Relaxed structures: Im-3m Na(110) on Fm-3m SrF2(110)

2 cells of Na(110) on 1 of SrF2(110), with [001] along [1-10]; the film is strained by −2.4% and −2.4% in the plane and +2.1% along its normal. The learned potential PET-MAD placed the film on the substrate, for up to three pairs of terminations. DFT then relaxed up to 6 Å on each side of the interface, with the rest of the substrate held and the rest of the film rigid, and the same atoms of each slab alone.

The interface (F18Na8Sr9), relaxed in r2SCAN+rVV10:
35
Lattice="4.0827 0 0 0 5.7739 0 0 0 43.2" pbc="T T F"
F 2.042 1.354 7.384
F 2.042 4.419 7.377
Sr 0 0 7.512
Sr 2.04 2.887 9.336
F 0.001 1.447 9.424
F 0.001 4.326 9.422
F 2.042 1.446 11.427
F 2.042 4.326 11.425
Sr 4.082 0 11.461
F 0 1.444 13.482
Sr 2.041 2.887 13.482
F 0 4.33 13.482
Sr 0 0 15.523
F 2.041 1.444 15.523
F 2.041 4.33 15.523
F 0 1.444 17.565
Sr 2.041 2.887 17.565
F 0 4.33 17.565
Sr 0.001 0 19.588
F 2.042 1.442 19.596
F 2.042 4.331 19.597
F 0.002 1.443 21.621
F 0.002 4.33 21.62
Sr 2.043 2.887 21.656
Sr 0.002 -0.001 23.601
F 2.044 1.428 23.663
F 2.044 4.344 23.663
Na 2.049 2.886 25.496
Na 0.034 0.002 27.454
Na 0.024 2.89 29.604
Na 2.07 0.004 30.417
Na 0.029 0.03 33.207
Na 2.07 2.917 33.207
Na 2.074 0.035 36.158
Na 0.032 2.922 36.158

The strained slab of Im-3m Na(110) alone (Na8), relaxed in r2SCAN+rVV10:
8
Lattice="4.0827 0 0 0 5.7739 0 0 0 22.4" pbc="T T F"
Na 0.045 0.057 6.655
Na 2.086 2.944 6.655
Na 2.084 0.054 9.691
Na 0.042 2.941 9.691
Na 0.042 0.048 12.69
Na 2.084 2.935 12.69
Na 2.087 0.053 15.641
Na 0.046 2.94 15.641
